Relaxed structures: Fm-3m HoAs(100) on R-3c CaCO3(10-14)

7 cells of HoAs(100) on 3 of CaCO3(10-14), with [01-3] along [3-2-1-1]; the film is strained by +4.4% and −0.5% in the plane and −0.3% along its normal. The learned potential PET-MAD placed the film on the substrate, for up to three pairs of terminations. DFT then relaxed up to 6 Å on each side of the interface, with the rest of the substrate held and the rest of the film rigid, and the same atoms of each slab alone.

The strained slab of Fm-3m HoAs(100) alone (28 As and 28 Ho atoms), relaxed in r2SCAN+rVV10:
56
Lattice="5.0064 8.0444 0 -10.0129 8.0444 0 0 0 22.4" pbc="T T F"
As -0.867 1.951 6.86
As -3.013 5.399 6.86
As 0.563 7.697 6.86
As -5.159 8.846 6.86
As -1.583 11.145 6.86
As -7.304 12.294 6.86
As -3.728 14.592 6.86
Ho -0.153 4.824 7.023
Ho -5.875 5.973 7.023
Ho 3.423 7.123 7.023
Ho -2.299 8.272 7.023
Ho -8.02 9.421 7.023
Ho 1.278 10.57 7.023
Ho -4.444 11.719 7.023
Ho -0.868 1.95 9.76
As -0.152 4.823 9.804
Ho -3.013 5.397 9.76
As -5.874 5.972 9.804
As 3.424 7.121 9.804
Ho 0.563 7.696 9.76
As -2.298 8.271 9.804
Ho -5.159 8.845 9.76
As -8.02 9.42 9.804
As 1.278 10.569 9.804
Ho -1.583 11.143 9.76
As -4.444 11.718 9.804
Ho -7.304 12.293 9.76
Ho -3.728 14.591 9.76
As -0.868 1.947 12.632
As -3.013 5.395 12.632
As 0.563 7.693 12.632
As -5.159 8.842 12.632
As -1.583 11.141 12.632
As -7.305 12.29 12.632
As -3.729 14.588 12.632
Ho -0.151 4.822 12.663
Ho -5.873 5.971 12.663
Ho 3.425 7.12 12.663
Ho -2.297 8.269 12.663
Ho -8.018 9.418 12.663
Ho 1.279 10.568 12.663
Ho -4.442 11.717 12.663
Ho -0.87 1.95 15.446
Ho -3.016 5.398 15.446
Ho 0.56 7.696 15.446
Ho -5.161 8.845 15.446
Ho -1.585 11.144 15.446
Ho -7.307 12.293 15.446
Ho -3.731 14.591 15.446
As -0.152 4.823 15.587
As -5.874 5.972 15.587
As 3.424 7.121 15.587
As -2.298 8.27 15.587
As -8.019 9.419 15.587
As 1.278 10.569 15.587
As -4.443 11.718 15.587
